Relaxed structures from a DFT study of these cases:
- interstitial F in ZrSi2 (Cmcm)
- F on Zr's site in ZrSi2 (Cmcm)
- off-center F on Si's site in ZrSi2 (Cmcm)

They can include metastable forms and reference structures, such as a clean host or a free molecule. Learned potentials proposed many of the starting structures, and made any amorphous part.

A periodic cell (FSi144Zr72), relaxed in r2SCAN:
217
Lattice="-11.0661 0 10.9963 -11.0661 0 -10.9963 0 -14.8708 10.9963" pbc="T T T"
Si -12.908 -0.818 -8.234
Si -9.214 -0.786 -8.241
Si -12.908 -3.718 -6.412
Zr -11.061 -1.581 -6.411
Si -11.045 -8.195 -4.593
Zr -12.908 -5.862 -4.582
Zr -9.216 -5.855 -4.583
Si -11.065 -3.723 -4.582
Si -16.597 -0.764 -4.583
Si -12.911 -0.769 -4.583
Si -9.221 -0.768 -4.583
Si -5.532 -0.778 -4.586
Si -11.056 -6.658 -2.753
Si -5.535 -3.719 -2.75
Zr -14.753 -1.578 -2.75
Zr -11.068 -1.577 -2.751
Zr -7.38 -1.58 -2.751
Si -16.593 -3.72 -2.747
Si -12.909 -3.715 -2.75
Si -9.222 -3.715 -2.747
Zr -10.908 -13.363 -0.916
Si -9.246 -11.148 -0.916
Si -14.756 -8.177 -0.916
Si -11.052 -8.194 -0.916
Si -7.363 -8.196 -0.916
Zr -16.6 -5.864 -0.916
Zr -12.908 -5.859 -0.916
Zr -9.217 -5.857 -0.916
Zr -5.529 -5.86 -0.916
Si -14.754 -3.724 -0.916
Si -11.063 -3.722 -0.916
Si -7.377 -3.722 -0.916
Si -20.259 -0.789 -0.916
Si -16.596 -0.762 -0.916
Si -12.911 -0.768 -0.916
Si -9.226 -0.769 -0.916
Si -5.543 -0.767 -0.916
Si -1.839 -0.781 -0.916
Zr -9.199 -8.989 0.921
Si -14.756 -6.652 0.921
Si -11.056 -6.658 0.92
Si -7.371 -6.664 0.919
Si -16.593 -3.72 0.914
Si -12.909 -3.715 0.917
Si -9.222 -3.715 0.915
Si -5.535 -3.719 0.917
Si -1.842 -3.72 0.919
Zr -18.433 -1.59 0.919
Zr -14.753 -1.578 0.918
Zr -11.068 -1.577 0.918
Zr -7.38 -1.58 0.919
Zr -3.696 -1.596 0.921
Si -10.982 -11.114 0.969
Zr -12.896 -8.973 0.955
Zr -14.752 -13.296 2.737
Zr -11.064 -13.301 2.737
Si -12.917 -11.155 2.748
Si -5.534 -11.155 2.748
Si -9.226 -11.15 2.741
Si -18.449 -8.198 2.749
Zr -20.286 -5.864 2.749
Zr -12.908 -5.862 2.749
Si -14.753 -3.725 2.748
Si -11.065 -3.723 2.749
Si -3.69 -3.728 2.748
Si -9.221 -0.768 2.75
Zr -7.367 -13.294 2.756
Si -14.762 -8.196 2.754
Si -11.045 -8.195 2.761
Si -7.371 -8.198 2.753
Si -3.687 -8.2 2.751
Zr -16.6 -5.861 2.751
Zr -9.216 -5.855 2.751
Zr -5.531 -5.862 2.75
Zr -1.843 -5.861 2.75
Si -18.441 -3.728 2.752
Si -7.374 -3.724 2.75
Si -16.597 -0.764 2.75
Si -12.911 -0.769 2.75
Si -5.532 -0.778 2.753
Si -12.91 -14.111 4.571
Si -9.224 -14.107 4.577
Si -18.446 -11.147 4.584
Si -14.75 -11.145 4.579
Si -11.067 -11.148 4.583
Si -7.38 -11.147 4.579
Si -3.683 -11.145 4.585
Zr -16.601 -9.007 4.582
Zr -12.908 -9.005 4.588
Zr -9.218 -9.009 4.589
Zr -5.535 -9.007 4.582
Si -18.442 -6.665 4.581
Si -14.754 -6.663 4.583
Si -11.062 -6.66 4.585
Si -7.376 -6.665 4.582
Si -3.688 -6.663 4.581
Si -20.285 -3.716 4.581
Si -16.599 -3.717 4.582
Si -12.908 -3.718 4.58
Si -9.219 -3.716 4.582
Si -5.533 -3.717 4.582
Zr -18.441 -1.577 4.583
Zr -14.757 -1.581 4.577
Zr -11.061 -1.581 4.578
Zr -7.375 -1.577 4.581
Zr -3.691 -1.581 4.586
Zr -18.433 -13.294 6.408
Zr -14.754 -13.296 6.409
Zr -11.068 -13.298 6.41
Zr -7.385 -13.297 6.412
Zr -3.686 -13.296 6.427
Si -16.601 -11.155 6.416
Si -12.911 -11.156 6.413
Si -9.232 -11.158 6.411
Si -5.571 -11.151 6.391
Si -1.851 -11.155 6.416
Si -20.292 -11.15 6.422
Si -18.437 -8.198 6.411
Si -14.753 -8.2 6.413
Si -11.067 -8.2 6.414
Si -7.383 -8.198 6.414
Si -3.696 -8.196 6.409
Zr -16.597 -5.862 6.413
Zr -12.909 -5.861 6.413
Zr -9.22 -5.864 6.414
Zr -5.534 -5.861 6.413
Si -18.44 -3.724 6.413
Si -14.756 -3.728 6.415
Si -11.06 -3.729 6.414
Si -7.375 -3.728 6.411
Si -3.687 -3.725 6.415
Si -12.908 -0.818 6.401
Si -9.214 -0.786 6.408
Si -16.595 -14.102 8.246
Si -12.913 -14.105 8.245
Si -9.232 -14.108 8.246
Si -5.556 -14.119 8.244
Si -22.049 -11.114 8.195
Si -18.425 -11.143 8.244
Si -14.75 -11.148 8.247
Si -11.074 -11.149 8.248
Si -7.406 -11.145 8.247
Si -3.78 -11.13 8.189
Zr -20.265 -8.989 8.242
Zr -16.59 -9.006 8.245
Zr -12.911 -9.008 8.247
Zr -9.232 -9.006 8.247
Zr -5.556 -8.995 8.242
Zr -1.83 -8.973 8.208
Si -18.438 -6.664 8.245
Si -14.753 -6.667 8.247
Si -11.068 -6.666 8.247
Si -7.382 -6.661 8.247
Si -3.69 -6.652 8.243
Si -12.908 -3.72 8.244
Si -9.215 -3.725 8.246
Zr -14.762 -1.596 8.243
Zr -11.051 -1.601 8.242
Zr -7.367 -1.59 8.244
Zr -18.437 -13.287 10.08
Zr -14.754 -13.295 10.08
Zr -11.073 -13.298 10.08
Zr -7.403 -13.299 10.08
Zr -3.807 -13.302 10.08
F -1.748 -12.296 10.08
Si -16.59 -11.151 10.08
Si -12.913 -11.156 10.08
Si -9.246 -11.154 10.08
Si -5.619 -11.146 10.08
Si -2.34 -10.697 10.08
Si -14.752 -8.199 10.08
Si -11.071 -8.199 10.08
Si -7.391 -8.197 10.08
Zr -12.91 -5.863 10.08
Zr -9.224 -5.866 10.08
Si -14.755 -3.73 10.08
Si -11.059 -3.733 10.08
Si -7.372 -3.729 10.08
Si -1.838 -14.204 11.937
Si -20.25 -14.133 11.923
Si -16.595 -14.102 11.914
Si -12.913 -14.105 11.915
Si -9.232 -14.108 11.914
Si -5.556 -14.119 11.916
Si -18.425 -11.143 11.916
Si -14.75 -11.148 11.913
Si -11.074 -11.149 11.912
Si -7.406 -11.145 11.913
Zr -16.59 -9.006 11.915
Zr -12.911 -9.008 11.913
Zr -9.232 -9.006 11.913
Zr -5.556 -8.995 11.918
Si -14.753 -6.667 11.913
Si -11.068 -6.666 11.913
Si -7.382 -6.661 11.913
Si -9.215 -3.725 11.914
Zr -11.051 -1.601 11.917
Si -3.78 -11.13 11.971
Zr -11.068 -13.298 13.75
Zr -7.385 -13.297 13.748
Si -12.911 -11.156 13.747
Si -9.232 -11.158 13.749
Si -11.067 -8.2 13.746
Si -11.06 -3.729 13.746
Zr -14.754 -13.296 13.751
Si -5.571 -11.151 13.769
Si -16.595 -14.102 15.583
Si -12.91 -14.111 15.589
Si -9.224 -14.107 15.583
Si -5.529 -14.102 15.573
Si -11.067 -11.148 15.577
Zr -12.908 -9.005 15.572
Zr -9.218 -9.009 15.571
Si -11.062 -6.66 15.575
Zr -11.064 -13.301 17.423
Si -12.904 -14.204 19.219
Si -9.184 -14.133 19.234

A periodic cell (FSi144Zr71), relaxed in r2SCAN:
216
Lattice="-11.0661 0 10.9963 -11.0661 0 -10.9963 0 -14.8708 10.9963" pbc="T T T"
Si -12.896 -0.573 -8.386
Si -9.22 -0.763 -8.237
Si -9.227 -3.709 -6.416
Zr -11.084 -1.565 -6.427
Si -11.068 -8.21 -4.582
Zr -12.912 -5.861 -4.582
Zr -9.224 -5.861 -4.582
Si -11.069 -3.719 -4.59
Si -7.379 -3.722 -4.581
Si -16.592 -0.777 -4.588
Si -12.913 -0.766 -4.579
Si -9.232 -0.769 -4.594
Si -5.547 -0.724 -4.551
Si -12.911 -3.717 -2.75
Si -9.221 -3.713 -2.752
Zr -14.754 -1.577 -2.752
Si -11.061 -11.156 -2.742
Si -11.07 -6.676 -2.75
Si -5.534 -3.707 -2.745
Zr -11.07 -1.577 -2.75
Zr -7.396 -1.582 -2.745
Zr -11.08 -13.299 -0.923
Si -12.91 -11.169 -0.89
Si -9.23 -11.159 -0.916
Si -14.753 -8.22 -0.913
Si -11.063 -8.211 -0.915
Si -7.377 -8.2 -0.916
Zr -16.597 -5.867 -0.916
Zr -12.912 -5.867 -0.915
Zr -9.224 -5.866 -0.917
Zr -5.533 -5.862 -0.918
Si -14.755 -3.727 -0.917
Si -11.068 -3.726 -0.917
Si -7.383 -3.73 -0.917
Si -20.278 -0.774 -0.921
Si -16.598 -0.766 -0.916
Si -12.912 -0.766 -0.915
Si -9.228 -0.774 -0.917
Si -5.534 -0.739 -0.923
Si -1.822 -0.681 -0.837
Si -14.741 -11.14 0.925
Si -11.054 -11.146 0.917
Si -7.376 -11.146 0.917
Zr -12.904 -9.008 0.926
Zr -9.216 -9.005 0.919
Si -14.754 -6.678 0.918
Si -11.065 -6.671 0.919
Si -7.377 -6.664 0.916
Si -16.601 -3.716 0.917
Si -12.911 -3.717 0.916
Si -9.219 -3.715 0.919
Si -5.531 -3.709 0.911
Zr -18.443 -1.575 0.917
Zr -14.755 -1.577 0.918
Zr -11.069 -1.579 0.915
Zr -7.397 -1.586 0.907
Zr -3.704 -1.583 0.924
Zr -11.074 -13.291 2.749
Zr -7.385 -13.297 2.742
Si -5.537 -11.157 2.747
Si -7.376 -8.2 2.749
Si -3.689 -8.198 2.747
Si -7.376 -3.724 2.747
Si -3.68 -3.714 2.736
Si -16.6 -0.768 2.75
Si -12.912 -0.772 2.748
Si -5.555 -0.744 2.734
Zr -14.755 -13.286 2.758
Si -16.596 -11.157 2.758
Si -9.229 -11.161 2.75
Si -12.904 -11.145 2.773
Si -18.444 -8.208 2.752
Si -14.756 -8.211 2.754
Si -11.062 -8.206 2.754
Zr -20.286 -5.863 2.751
Zr -16.599 -5.862 2.75
Zr -12.91 -5.861 2.751
Zr -9.221 -5.863 2.751
Zr -5.532 -5.861 2.751
Zr -1.843 -5.867 2.751
Si -18.444 -3.723 2.752
Si -14.756 -3.722 2.755
Si -11.066 -3.726 2.751
Si -0.006 -3.721 2.75
Si -9.223 -0.766 2.752
Si -12.908 -14.137 4.564
Si -9.227 -14.079 4.58
Si -7.372 -11.151 4.589
Si -14.755 -11.136 4.586
Si -11.064 -11.148 4.579
Si -3.687 -11.143 4.588
Zr -16.601 -9.005 4.589
Zr -12.908 -8.999 4.592
Zr -9.219 -9.012 4.584
Zr -5.534 -9.008 4.576
Si -18.445 -6.667 4.583
Si -14.755 -6.666 4.582
Si -11.064 -6.666 4.584
Si -7.375 -6.669 4.584
Si -3.688 -6.671 4.585
Si -16.598 -3.71 4.585
Si -12.912 -3.712 4.585
Si -9.219 -3.717 4.582
Si -5.524 -3.709 4.578
Si -1.846 -3.707 4.572
Zr -18.442 -1.574 4.585
Zr -14.757 -1.57 4.594
Zr -11.063 -1.58 4.579
Zr -7.378 -1.578 4.584
Zr -3.672 -1.558 4.552
Zr -18.446 -13.297 6.419
Zr -14.749 -13.294 6.406
Zr -11.071 -13.294 6.412
Zr -7.372 -13.307 6.421
Zr -3.682 -13.299 6.396
Si -16.6 -11.156 6.417
Si -12.907 -11.153 6.419
Si -9.212 -11.16 6.422
Si -5.524 -11.157 6.414
Si -1.848 -11.157 6.415
Si -18.445 -8.199 6.417
Si -14.756 -8.197 6.418
Si -11.063 -8.2 6.417
Si -7.374 -8.21 6.415
Si -3.688 -8.222 6.414
Zr -16.601 -5.86 6.415
Zr -12.909 -5.86 6.414
Zr -9.218 -5.863 6.415
Zr -5.53 -5.862 6.415
Si -14.755 -3.715 6.431
Si -11.064 -3.722 6.418
Si -7.374 -3.726 6.413
Si -3.687 -3.717 6.402
Si -9.223 -0.768 6.413
Si -12.89 -0.75 6.42
Si -16.598 -14.108 8.243
Si -12.914 -14.105 8.247
Si -9.216 -14.114 8.244
Si -18.444 -11.148 8.25
Si -14.754 -11.147 8.246
Si -11.066 -11.147 8.247
Zr -20.285 -9.011 8.247
Zr -16.6 -9.009 8.249
Zr -12.91 -9.007 8.25
Zr -9.224 -9.008 8.246
Zr -1.847 -9.016 8.247
Si -18.445 -6.664 8.247
Si -14.755 -6.66 8.248
Si -11.064 -6.664 8.247
Si -7.374 -6.676 8.247
Si -3.687 -6.683 8.246
Si -9.224 -3.712 8.246
Si -5.531 -3.717 8.247
Zr -14.742 -1.573 8.242
Zr -7.372 -1.579 8.244
Si -5.43 -14.043 8.303
Si -3.689 -11.193 8.279
Si -7.374 -11.149 8.257
Zr -5.53 -9.017 8.251
Si -12.905 -3.711 8.255
Zr -11.056 -1.579 8.263
F -3.658 -13.385 10.128
Zr -18.453 -13.299 10.084
Zr -14.756 -13.297 10.079
Zr -11.062 -13.296 10.077
Zr -7.376 -13.304 10.081
Si -16.602 -11.159 10.08
Si -12.908 -11.157 10.08
Si -9.208 -11.158 10.081
Si -5.503 -11.192 10.084
Si -14.755 -8.197 10.08
Si -11.065 -8.198 10.08
Si -7.379 -8.216 10.08
Zr -12.909 -5.867 10.079
Zr -9.218 -5.867 10.079
Si -14.749 -3.719 10.08
Si -11.063 -3.732 10.081
Si -7.377 -3.725 10.081
Si -2.517 -13.52 11.332
Si -20.329 -14.114 11.912
Si -16.6 -14.105 11.914
Si -12.912 -14.105 11.914
Si -9.215 -14.111 11.912
Si -5.466 -14.085 11.88
Si -14.754 -11.148 11.914
Si -11.066 -11.147 11.912
Si -7.376 -11.147 11.907
Zr -16.598 -9.009 11.911
Zr -12.91 -9.008 11.912
Zr -9.226 -9.007 11.915
Zr -5.536 -9.009 11.914
Si -14.755 -6.661 11.913
Si -11.064 -6.662 11.913
Si -7.376 -6.675 11.914
Si -12.906 -3.715 11.909
Si -9.225 -3.715 11.914
Zr -11.031 -1.599 11.91
Zr -14.755 -13.296 13.749
Zr -11.064 -13.296 13.74
Zr -7.374 -13.305 13.745
Si -12.908 -11.156 13.743
Si -9.213 -11.158 13.741
Si -11.065 -8.199 13.745
Si -16.605 -14.111 15.578
Si -12.903 -14.114 15.572
Si -9.222 -14.093 15.579
Si -5.54 -14.113 15.579
Si -11.07 -11.149 15.585
Si -7.376 -11.149 15.575
Zr -12.908 -9.006 15.573
Zr -9.222 -9.012 15.58
Si -11.066 -6.667 15.58
Zr -11.071 -13.309 17.413
Si -9.23 -11.161 17.415
Si -9.231 -14.108 19.244
Si -12.983 -14.115 19.268

A periodic cell (FSi144Zr71), relaxed in r2SCAN:
216
Lattice="-11.0661 0 10.9963 -11.0661 0 -10.9963 0 -14.8708 10.9963" pbc="T T T"
Si -9.232 -0.762 -8.253
Si -12.908 -0.693 -8.29
Si -9.229 -3.717 -6.421
Zr -11.073 -1.57 -6.425
Si -11.059 -8.201 -4.592
Zr -12.904 -5.854 -4.588
Zr -9.223 -5.864 -4.588
Si -11.065 -3.721 -4.589
Si -16.601 -0.777 -4.578
Si -12.908 -0.767 -4.583
Si -9.224 -0.771 -4.593
Si -5.554 -0.805 -4.596
Si -11.063 -6.671 -2.754
Si -9.222 -3.72 -2.756
Zr -14.755 -1.577 -2.75
Zr -11.065 -1.578 -2.751
Zr -7.396 -1.605 -2.751
Si -11.062 -11.14 -2.741
Si -16.6 -3.715 -2.748
Si -12.908 -3.715 -2.749
Si -5.538 -3.72 -2.749
Zr -11.088 -13.285 -0.916
Si -9.244 -11.154 -0.916
Si -14.728 -8.2 -0.916
Si -11.054 -8.206 -0.916
Si -7.377 -8.198 -0.916
Zr -16.59 -5.864 -0.916
Zr -12.906 -5.86 -0.916
Zr -9.221 -5.865 -0.916
Zr -5.534 -5.865 -0.916
Si -14.75 -3.725 -0.916
Si -11.064 -3.723 -0.916
Si -7.385 -3.737 -0.916
Si -20.294 -0.767 -0.916
Si -16.601 -0.768 -0.916
Si -12.911 -0.767 -0.916
Si -9.221 -0.767 -0.916
Si -5.525 -0.749 -0.916
Si -1.892 -0.669 -0.916
Si -11.062 -11.14 0.909
Si -7.377 -11.147 0.916
Zr -12.89 -8.994 0.926
Zr -9.215 -9.004 0.921
Si -14.743 -6.67 0.923
Si -11.063 -6.671 0.921
Si -7.378 -6.665 0.918
Si -16.6 -3.715 0.915
Si -12.908 -3.715 0.916
Si -9.222 -3.72 0.923
Si -5.538 -3.72 0.916
Si -1.844 -3.711 0.911
Zr -18.449 -1.576 0.912
Zr -14.755 -1.577 0.918
Zr -11.065 -1.578 0.918
Zr -7.396 -1.605 0.918
Zr -3.689 -1.586 0.929
Si -14.654 -11.125 0.996
Zr -11.082 -13.295 2.738
Zr -7.385 -13.297 2.743
Si -9.237 -11.156 2.74
Si -5.538 -11.155 2.744
Si -18.437 -8.205 2.75
Si -3.687 -8.197 2.744
Zr -20.286 -5.863 2.743
Zr -16.594 -5.861 2.749
Zr -1.84 -5.862 2.745
Si -18.444 -3.727 2.743
Si -3.685 -3.722 2.738
Si -16.601 -0.777 2.745
Zr -14.771 -13.289 2.773
Si -16.607 -11.158 2.767
Si -12.909 -11.134 2.767
Si -14.733 -8.209 2.762
Si -11.059 -8.201 2.759
Si -7.377 -8.199 2.75
Zr -12.904 -5.854 2.755
Zr -9.223 -5.864 2.755
Zr -5.533 -5.861 2.752
Si -14.753 -3.721 2.754
Si -11.065 -3.721 2.757
Si -7.382 -3.73 2.755
Si -12.908 -0.767 2.751
Si -9.224 -0.771 2.761
Si -5.554 -0.805 2.764
Si -12.91 -14.106 4.583
Si -9.228 -14.091 4.576
Si -18.437 -11.148 4.58
Si -14.753 -11.137 4.591
Si -11.057 -11.148 4.587
Si -7.371 -11.148 4.584
Si -3.687 -11.137 4.572
Zr -16.598 -9.001 4.594
Zr -12.9 -9.002 4.602
Zr -9.218 -9.011 4.589
Zr -5.532 -9.001 4.57
Si -18.442 -6.666 4.578
Si -14.75 -6.661 4.585
Si -11.062 -6.665 4.589
Si -7.376 -6.666 4.586
Si -3.684 -6.661 4.579
Si -16.597 -3.714 4.579
Si -12.911 -3.71 4.59
Si -9.229 -3.717 4.588
Si -5.531 -3.714 4.584
Si -1.845 -3.71 4.574
Zr -18.455 -1.585 4.568
Zr -14.748 -1.572 4.587
Zr -11.073 -1.57 4.592
Zr -7.389 -1.585 4.595
Zr -3.682 -1.572 4.577
Zr -18.451 -13.297 6.421
Zr -14.757 -13.296 6.414
Zr -11.064 -13.297 6.42
Zr -7.367 -13.308 6.42
Zr -3.705 -13.289 6.391
Si -16.604 -11.155 6.42
Si -12.911 -11.157 6.42
Si -9.228 -11.161 6.407
Si -5.541 -11.158 6.397
Si -18.443 -8.199 6.413
Si -14.753 -8.197 6.42
Si -11.059 -8.2 6.423
Si -7.371 -8.205 6.414
Si -3.667 -8.209 6.401
Zr -16.599 -5.861 6.411
Zr -12.906 -5.862 6.418
Zr -9.22 -5.863 6.421
Zr -5.528 -5.861 6.415
Si -18.448 -3.73 6.409
Si -14.751 -3.722 6.426
Si -11.069 -3.716 6.423
Si -7.378 -3.727 6.42
Si -3.687 -3.721 6.41
Si -9.232 -0.762 6.421
Si -12.908 -0.693 6.457
Si -5.475 -14.194 8.228
Si -16.603 -14.106 8.247
Si -12.916 -14.105 8.246
Si -9.216 -14.113 8.248
Si -7.39 -11.155 8.243
Si -18.444 -11.147 8.248
Si -14.756 -11.147 8.248
Si -3.588 -11.125 8.168
Zr -20.281 -9.004 8.243
Zr -16.601 -9.008 8.25
Zr -9.218 -9.014 8.25
Zr -5.498 -9.012 8.224
Zr -1.824 -8.994 8.237
Si -18.444 -6.665 8.245
Si -14.755 -6.661 8.249
Si -7.369 -6.671 8.25
Si -3.677 -6.67 8.241
Zr -14.755 -1.586 8.235
Si -11.07 -11.15 8.253
Zr -12.91 -9.009 8.252
Si -11.063 -6.664 8.252
Si -12.91 -3.711 8.252
Si -9.233 -3.707 8.25
Zr -11.073 -1.568 8.265
Zr -7.383 -1.576 8.251
Zr -18.454 -13.294 10.08
Zr -14.759 -13.298 10.08
Zr -11.072 -13.305 10.08
Zr -7.402 -13.323 10.08
F -5.115 -12.479 10.08
Si -16.605 -11.158 10.08
Si -12.918 -11.159 10.08
Si -9.248 -11.167 10.08
Si -1.971 -11.23 10.08
Si -5.708 -10.906 10.08
Si -14.755 -8.199 10.08
Si -11.061 -8.205 10.08
Si -7.355 -8.213 10.08
Zr -12.91 -5.865 10.08
Zr -9.217 -5.867 10.08
Si -14.755 -3.724 10.08
Si -11.065 -3.725 10.08
Si -7.376 -3.725 10.08
Si -1.996 -13.968 11.838
Si -5.475 -14.194 11.932
Si -20.307 -14.101 11.908
Si -16.603 -14.106 11.913
Si -12.916 -14.105 11.914
Si -9.216 -14.113 11.912
Si -7.39 -11.155 11.917
Si -14.756 -11.147 11.912
Si -11.07 -11.15 11.906
Zr -16.601 -9.008 11.91
Zr -12.91 -9.009 11.908
Zr -9.218 -9.014 11.91
Zr -5.498 -9.012 11.936
Si -14.755 -6.661 11.911
Si -11.063 -6.664 11.908
Si -7.369 -6.671 11.91
Si -9.233 -3.707 11.91
Zr -11.073 -1.568 11.895
Zr -14.757 -13.296 13.746
Zr -11.064 -13.297 13.74
Zr -7.367 -13.308 13.74
Si -12.911 -11.157 13.74
Si -11.059 -8.2 13.737
Si -11.069 -3.716 13.737
Si -9.228 -11.161 13.752
Si -16.611 -14.124 15.574
Si -12.91 -14.106 15.577
Si -9.228 -14.091 15.584
Si -5.545 -14.124 15.583
Si -11.057 -11.148 15.573
Zr -12.9 -9.002 15.558
Zr -9.218 -9.011 15.571
Si -11.062 -6.665 15.571
Zr -11.082 -13.295 17.422
Si -9.237 -11.156 17.42
Si -12.909 -11.134 17.392
Si -9.241 -14.101 19.248
Si -13.062 -13.968 19.318

A periodic cell (FSi143Zr72), relaxed in r2SCAN:
216
Lattice="-11.0661 0 10.9963 -11.0661 0 -10.9963 0 -14.8708 10.9963" pbc="T T T"
Si -12.91 -0.771 -8.228
Si -9.222 -0.762 -8.246
Si -12.909 -3.713 -6.412
Si -9.217 -3.711 -6.412
Zr -11.063 -1.574 -6.407
Si -11.06 -8.201 -4.584
Zr -12.909 -5.858 -4.58
Zr -9.218 -5.859 -4.581
Si -11.063 -3.722 -4.579
Si -16.604 -0.767 -4.581
Si -12.91 -0.769 -4.578
Si -9.214 -0.763 -4.579
Si -5.522 -0.788 -4.579
Si -11.06 -6.662 -2.749
Si -12.91 -3.712 -2.749
Si -9.217 -3.712 -2.749
Zr -14.757 -1.574 -2.749
Zr -11.063 -1.573 -2.749
Zr -7.372 -1.576 -2.749
Zr -11.069 -13.296 -0.886
Si -9.233 -11.166 -0.912
Si -12.897 -11.122 -0.909
Si -14.759 -8.198 -0.917
Si -11.06 -8.201 -0.914
Si -7.378 -8.207 -0.917
Zr -16.603 -5.855 -0.916
Zr -12.909 -5.858 -0.918
Zr -9.218 -5.859 -0.917
Zr -5.532 -5.865 -0.915
Si -14.756 -3.722 -0.918
Si -11.063 -3.722 -0.919
Si -7.371 -3.723 -0.918
Si -20.293 -0.775 -0.907
Si -16.604 -0.767 -0.917
Si -12.91 -0.769 -0.92
Si -9.214 -0.763 -0.919
Si -5.522 -0.788 -0.919
Si -1.824 -0.732 -0.942
Si -7.377 -11.155 0.916
Si -11.064 -11.148 0.912
Zr -12.911 -8.998 0.918
Zr -9.219 -9.011 0.919
Si -14.757 -6.664 0.916
Si -11.063 -6.666 0.916
Si -7.376 -6.67 0.915
Si -20.288 -3.713 0.918
Si -16.6 -3.711 0.916
Si -12.909 -3.713 0.914
Si -9.217 -3.711 0.914
Si -5.529 -3.713 0.914
Si -1.842 -3.721 0.92
Zr -18.443 -1.571 0.92
Zr -14.754 -1.575 0.912
Zr -11.063 -1.574 0.909
Zr -7.373 -1.568 0.916
Zr -3.67 -1.582 0.916
Zr -14.746 -13.297 2.721
Zr -11.073 -13.296 2.737
Si -12.911 -11.156 2.744
Si -18.443 -8.201 2.749
Si -14.757 -8.202 2.748
Si -11.064 -8.203 2.749
Si -7.377 -8.201 2.749
Si -3.691 -8.202 2.75
Zr -16.6 -5.859 2.749
Zr -12.91 -5.864 2.744
Zr -9.22 -5.86 2.746
Zr -5.534 -5.859 2.749
Si -14.753 -3.724 2.748
Si -11.066 -3.723 2.745
Si -7.378 -3.719 2.748
Si -12.91 -0.771 2.73
Si -9.222 -0.762 2.748
Si -5.526 -0.766 2.743
Zr -7.374 -13.302 2.754
Si -9.22 -11.161 2.751
Si -5.533 -11.158 2.753
Zr -20.286 -5.86 2.752
Zr -1.844 -5.864 2.754
Si -18.444 -3.719 2.75
Si -3.687 -3.724 2.75
Si 0 -3.723 2.753
Si -16.592 -0.766 2.756
Si -12.913 -14.108 4.584
Si -9.218 -14.101 4.583
Si -14.754 -11.153 4.574
Si -11.069 -11.151 4.579
Si -3.688 -11.15 4.6
Si -7.376 -11.148 4.582
Zr -16.6 -9.015 4.581
Zr -12.911 -9.011 4.581
Zr -9.222 -9.013 4.581
Zr -5.537 -9.005 4.58
Si -18.442 -6.67 4.583
Si -14.755 -6.668 4.581
Si -11.065 -6.667 4.58
Si -7.38 -6.663 4.58
Si -3.691 -6.664 4.582
Si -16.595 -3.713 4.584
Si -12.908 -3.721 4.578
Si -9.222 -3.713 4.58
Si -5.534 -3.711 4.582
Zr -18.439 -1.568 4.582
Zr -14.736 -1.582 4.582
Zr -11.074 -1.582 4.568
Zr -7.377 -1.571 4.578
Zr -3.688 -1.575 4.586
Zr -18.46 -13.301 6.419
Zr -14.757 -13.3 6.411
Zr -11.066 -13.298 6.412
Zr -7.36 -13.293 6.416
Si -16.605 -11.163 6.414
Si -12.912 -11.161 6.412
Si -9.218 -11.159 6.415
Si -5.521 -11.151 6.411
Si -1.831 -11.122 6.407
Si -18.444 -8.207 6.415
Si -14.756 -8.205 6.413
Si -11.067 -8.204 6.413
Si -7.384 -8.196 6.412
Si -3.693 -8.198 6.415
Zr -16.598 -5.865 6.413
Zr -12.909 -5.87 6.412
Zr -9.225 -5.858 6.413
Zr -5.537 -5.855 6.414
Si -18.437 -3.723 6.416
Si -14.744 -3.727 6.412
Si -11.074 -3.718 6.412
Si -7.383 -3.718 6.415
Si -3.69 -3.722 6.417
Si -9.227 -0.775 6.405
Si -12.89 -0.732 6.44
Zr -3.638 -13.259 6.483
Si -16.606 -14.106 8.247
Si -12.913 -14.103 8.247
Si -9.213 -14.101 8.247
Si -5.519 -14.123 8.247
F -2.298 -13.506 8.247
Si -18.448 -11.152 8.247
Si -14.758 -11.153 8.247
Si -11.067 -11.151 8.247
Si -0.022 -11.164 8.247
Si -7.378 -11.144 8.247
Si -3.726 -11.051 8.247
Zr -20.288 -9.014 8.247
Zr -16.599 -9.015 8.247
Zr -12.911 -9.013 8.247
Zr -9.225 -9.01 8.247
Zr -5.546 -8.983 8.247
Zr -1.839 -8.976 8.247
Si -18.442 -6.671 8.247
Si -14.754 -6.669 8.247
Si -11.066 -6.67 8.247
Si -7.385 -6.659 8.247
Si -3.692 -6.657 8.247
Si -16.587 -3.715 8.247
Si -12.907 -3.719 8.247
Si -9.232 -3.709 8.247
Si -5.537 -3.71 8.247
Zr -14.766 -1.617 8.247
Zr -11.065 -1.579 8.247
Zr -7.391 -1.572 8.247
Zr -3.638 -13.259 10.012
Zr -18.46 -13.301 10.075
Zr -14.757 -13.3 10.083
Zr -11.066 -13.298 10.082
Zr -7.36 -13.293 10.078
Si -16.605 -11.163 10.08
Si -12.912 -11.161 10.082
Si -9.218 -11.159 10.079
Si -5.521 -11.151 10.083
Si -14.756 -8.205 10.081
Si -11.067 -8.204 10.082
Si -7.384 -8.196 10.083
Zr -12.909 -5.87 10.083
Zr -9.225 -5.858 10.081
Si -14.744 -3.727 10.083
Si -11.074 -3.718 10.082
Si -7.383 -3.718 10.079
Si -1.843 -14.154 11.89
Si -20.29 -14.093 11.914
Si -16.598 -14.106 11.917
Si -12.913 -14.108 11.91
Si -9.218 -14.101 11.911
Si -5.516 -14.112 11.895
Si -14.754 -11.153 11.921
Si -11.069 -11.151 11.916
Si -3.688 -11.15 11.894
Si -7.376 -11.148 11.912
Zr -16.6 -9.015 11.913
Zr -12.911 -9.011 11.913
Zr -9.222 -9.013 11.914
Zr -5.537 -9.005 11.915
Si -14.755 -6.668 11.914
Si -11.065 -6.667 11.915
Si -7.38 -6.663 11.914
Zr -11.074 -1.582 11.926
Zr -7.374 -13.302 13.741
Si -9.22 -11.161 13.744
Si -5.533 -11.158 13.742
Si -11.064 -8.203 13.746
Zr -14.746 -13.297 13.774
Zr -11.073 -13.296 13.758
Si -12.911 -11.156 13.751
Si -12.909 -14.154 15.601
Si -16.582 -14.112 15.596
Si -9.224 -14.093 15.577
Si -5.532 -14.106 15.574
Si -7.377 -11.155 15.578
Si -11.064 -11.148 15.583
Zr -12.911 -8.998 15.576
Zr -9.219 -9.011 15.576
Si -11.063 -6.666 15.579
Zr -11.069 -13.296 17.381
Si -9.233 -11.166 17.406
Si -9.288 -14.115 19.244
